Relaxed structures: Fm-3m TiC(100) on Cmc21 Rb2S3(110)

10 cells of TiC(100) on 2 of Rb2S3(110), with [011] along [1-10]; the film is strained by +4.4% and −0.1% in the plane and −0.8% along its normal. The learned potential PET-MAD placed the film on the substrate, for up to three pairs of terminations. DFT then relaxed up to 6 Å on each side of the interface, with the rest of the substrate held and the rest of the film rigid, and the same atoms of each slab alone.

The interface (60 C, 24 Rb, 36 S and 60 Ti atoms), relaxed in r2SCAN+rVV10:
180
Lattice="6.3876 0 0 0 15.2767 0 0 0 44.8" pbc="T T F"
Rb 0.746 0.175 7.243
S 3.948 0.984 7.209
Rb 0.746 7.813 7.243
S 3.948 8.623 7.209
S 2.843 2.272 8.404
S 2.843 9.911 8.404
Rb 3.65 5.792 9.03
Rb 3.65 13.431 9.03
S 0.47 5.084 9.268
S 0.47 12.722 9.268
S 2.243 1.219 10.105
S 2.243 8.857 10.105
Rb 5.454 2.099 10.243
Rb 5.454 9.738 10.243
S 6.28 6.233 10.917
S 6.28 13.871 10.917
S 4.927 5.061 12.002
S 4.927 12.7 12.002
Rb 1.731 3.839 12.274
Rb 1.731 11.477 12.274
Rb 2.934 0.02 13.14
Rb 2.934 7.658 13.14
S 6.152 1.253 13.398
S 6.152 8.891 13.398
S 4.808 2.417 14.489
S 4.808 10.056 14.489
Rb 5.66 5.951 15.102
Rb 5.66 13.589 15.102
S 2.492 5.072 15.362
S 2.492 12.71 15.362
S 4.2 1.253 16.109
S 4.2 8.891 16.109
Rb 1.033 2.132 16.369
Rb 1.033 9.77 16.369
S 1.885 6.236 16.983
S 1.885 13.875 16.983
S 0.541 5.072 18.073
S 0.541 12.71 18.073
Rb 3.758 3.839 18.331
Rb 3.758 11.477 18.331
Rb 4.903 0.055 19.161
Rb 4.855 7.575 19.233
S 1.823 8.917 19.443
S 1.779 1.284 19.598
S 0.449 10.109 20.449
S 0.337 2.401 20.627
Rb 1.203 13.622 21.187
S 4.141 4.854 21.274
Rb 1.074 5.945 21.268
S 4.345 12.71 21.309
S 6.136 8.907 21.992
S 5.992 1.154 22.146
S 4.099 6.408 22.639
Rb 2.958 9.477 22.564
Rb 2.776 1.835 22.802
S 3.913 13.74 23.066
Rb 5.658 3.95 23.872
Rb 6.079 11.556 23.851
S 2.927 12.347 24.307
S 2.35 4.913 25.185
C 5.115 14.093 26.85
C 1.924 1.851 26.858
C 5.106 1.888 26.851
C 1.905 4.915 26.907
C 5.166 4.927 26.874
Ti 3.553 6.485 26.913
C 1.932 8.007 26.861
C 5.111 7.982 26.863
C 1.898 11.03 26.861
C 5.135 11.037 26.86
Ti 3.522 12.578 26.852
C 1.898 14.129 26.901
Ti 0.337 0.332 26.972
Ti 3.505 0.344 26.974
Ti 0.298 3.366 27.017
Ti 3.547 3.37 26.952
Ti 0.289 6.49 26.973
Ti 0.334 9.523 26.989
Ti 3.513 9.516 26.971
Ti 0.328 12.577 27.008
C 0.32 0.349 29.02
C 3.523 0.344 29.016
C 0.327 3.392 29.02
C 3.522 3.401 29.012
Ti 1.953 4.934 29.003
Ti 5.111 4.934 29.041
C 0.328 6.465 29.002
C 3.524 6.458 28.999
Ti 1.926 7.99 29.04
C 0.328 9.513 29.021
C 3.522 9.518 29.009
Ti 1.941 11.055 29.04
Ti 5.105 11.052 29.039
C 0.326 12.57 29.023
C 3.519 12.567 29.009
Ti 1.935 14.086 29.042
Ti 5.103 14.087 29.041
Ti 1.924 1.864 29.052
Ti 5.113 1.858 29.058
Ti 5.113 7.994 29.051
Ti 0.329 0.34 31.166
Ti 3.519 0.344 31.176
C 1.925 1.876 31.155
C 5.116 1.876 31.159
Ti 0.33 3.408 31.169
Ti 3.516 3.404 31.166
C 1.927 4.931 31.155
C 5.123 4.931 31.152
Ti 0.331 6.453 31.164
Ti 3.515 6.456 31.161
C 1.927 7.984 31.152
C 5.118 7.985 31.155
Ti 0.329 9.517 31.165
Ti 3.52 9.514 31.174
C 1.924 11.04 31.156
C 5.118 11.041 31.156
Ti 0.326 12.567 31.174
Ti 3.522 12.567 31.167
C 1.922 14.098 31.161
C 5.116 14.095 31.155
C 0.328 0.345 33.311
C 3.522 0.345 33.311
Ti 1.924 1.877 33.304
Ti 5.118 1.877 33.304
C 0.328 3.401 33.311
C 3.522 3.401 33.311
Ti 1.924 4.932 33.304
Ti 5.118 4.932 33.304
C 0.328 6.456 33.311
C 3.522 6.456 33.311
Ti 1.924 7.987 33.304
Ti 5.118 7.987 33.304
C 0.328 9.511 33.311
C 3.522 9.511 33.311
Ti 1.924 11.043 33.304
Ti 5.118 11.043 33.304
C 0.328 12.566 33.311
C 3.522 12.566 33.311
Ti 1.924 14.098 33.304
Ti 5.118 14.098 33.304
Ti 0.328 0.349 35.432
Ti 3.522 0.349 35.432
C 1.923 1.873 35.446
C 5.117 1.873 35.446
Ti 0.328 3.404 35.432
Ti 3.522 3.404 35.432
C 1.923 4.928 35.446
C 5.117 4.928 35.446
Ti 0.328 6.46 35.432
Ti 3.522 6.46 35.432
C 1.923 7.984 35.446
C 5.117 7.984 35.446
Ti 0.328 9.515 35.432
Ti 3.522 9.515 35.432
C 1.923 11.039 35.446
C 5.117 11.039 35.446
Ti 0.328 12.57 35.432
Ti 3.522 12.57 35.432
C 1.923 14.094 35.446
C 5.117 14.094 35.446
Ti 1.925 1.875 37.499
Ti 5.118 1.875 37.499
Ti 1.925 4.93 37.499
Ti 5.118 4.93 37.499
Ti 1.925 7.986 37.499
Ti 5.118 7.986 37.499
Ti 1.925 11.041 37.499
Ti 5.118 11.041 37.499
Ti 1.925 14.097 37.499
Ti 5.118 14.097 37.499
C 0.328 0.346 37.593
C 3.522 0.346 37.593
C 0.328 3.401 37.593
C 3.522 3.401 37.593
C 0.328 6.457 37.593
C 3.522 6.457 37.593
C 0.328 9.512 37.593
C 3.522 9.512 37.593
C 0.328 12.567 37.593
C 3.522 12.567 37.593

The strained slab of Fm-3m TiC(100) alone (60 C and 60 Ti atoms), relaxed in r2SCAN+rVV10:
120
Lattice="6.3876 0 0 0 15.2767 0 0 0 24" pbc="T T F"
C 1.921 1.865 6.634
C 5.115 1.865 6.634
C 1.921 4.92 6.634
C 5.115 4.92 6.634
C 1.921 7.976 6.634
C 5.115 7.976 6.634
C 1.921 11.031 6.634
C 5.115 11.031 6.634
C 1.921 14.086 6.634
C 5.115 14.086 6.634
Ti 0.325 0.338 6.732
Ti 3.519 0.338 6.732
Ti 0.325 3.393 6.732
Ti 3.519 3.393 6.732
Ti 0.325 6.449 6.732
Ti 3.519 6.449 6.732
Ti 0.325 9.504 6.732
Ti 3.519 9.504 6.732
Ti 0.325 12.559 6.732
Ti 3.519 12.559 6.732
C 0.325 0.338 8.78
C 3.519 0.338 8.78
Ti 1.922 1.866 8.807
Ti 5.115 1.866 8.807
C 0.325 3.393 8.78
C 3.519 3.393 8.78
Ti 1.922 4.921 8.807
Ti 5.115 4.921 8.807
C 0.325 6.448 8.78
C 3.519 6.448 8.78
Ti 1.922 7.977 8.807
Ti 5.115 7.977 8.807
C 0.325 9.504 8.78
C 3.519 9.504 8.78
Ti 1.922 11.032 8.807
Ti 5.115 11.032 8.807
C 0.325 12.559 8.78
C 3.519 12.559 8.78
Ti 1.922 14.087 8.807
Ti 5.115 14.087 8.807
Ti 0.325 0.338 10.934
Ti 3.519 0.338 10.934
C 1.922 1.865 10.919
C 5.115 1.865 10.919
Ti 0.325 3.393 10.934
Ti 3.519 3.393 10.934
C 1.922 4.921 10.919
C 5.115 4.921 10.919
Ti 0.325 6.449 10.934
Ti 3.519 6.449 10.934
C 1.922 7.976 10.919
C 5.115 7.976 10.919
Ti 0.325 9.504 10.934
Ti 3.519 9.504 10.934
C 1.922 11.031 10.919
C 5.115 11.031 10.919
Ti 0.325 12.559 10.934
Ti 3.519 12.559 10.934
C 1.922 14.087 10.919
C 5.115 14.087 10.919
C 0.326 0.336 13.076
C 3.52 0.336 13.076
Ti 1.921 1.867 13.069
Ti 5.115 1.867 13.069
C 0.326 3.391 13.076
C 3.52 3.391 13.076
Ti 1.921 4.923 13.069
Ti 5.115 4.923 13.069
C 0.326 6.446 13.076
C 3.52 6.446 13.076
Ti 1.921 7.978 13.069
Ti 5.115 7.978 13.069
C 0.326 9.502 13.076
C 3.52 9.502 13.076
Ti 1.921 11.033 13.069
Ti 5.115 11.033 13.069
C 0.326 12.557 13.076
C 3.52 12.557 13.076
Ti 1.921 14.089 13.069
Ti 5.115 14.089 13.069
Ti 0.326 0.34 15.197
Ti 3.519 0.34 15.197
C 1.921 1.864 15.21
C 5.114 1.864 15.21
Ti 0.326 3.395 15.197
Ti 3.519 3.395 15.197
C 1.921 4.919 15.21
C 5.114 4.919 15.21
Ti 0.326 6.45 15.197
Ti 3.519 6.45 15.197
C 1.921 7.974 15.21
C 5.114 7.974 15.21
Ti 0.326 9.505 15.197
Ti 3.519 9.505 15.197
C 1.921 11.03 15.21
C 5.114 11.03 15.21
Ti 0.326 12.561 15.197
Ti 3.519 12.561 15.197
C 1.921 14.085 15.21
C 5.114 14.085 15.21
Ti 1.922 1.866 17.264
Ti 5.116 1.866 17.264
Ti 1.922 4.921 17.264
Ti 5.116 4.921 17.264
Ti 1.922 7.976 17.264
Ti 5.116 7.976 17.264
Ti 1.922 11.032 17.264
Ti 5.116 11.032 17.264
Ti 1.922 14.087 17.264
Ti 5.116 14.087 17.264
C 0.325 0.336 17.358
C 3.519 0.336 17.358
C 0.325 3.392 17.358
C 3.519 3.392 17.358
C 0.325 6.447 17.358
C 3.519 6.447 17.358
C 0.325 9.502 17.358
C 3.519 9.502 17.358
C 0.325 12.558 17.358
C 3.519 12.558 17.358
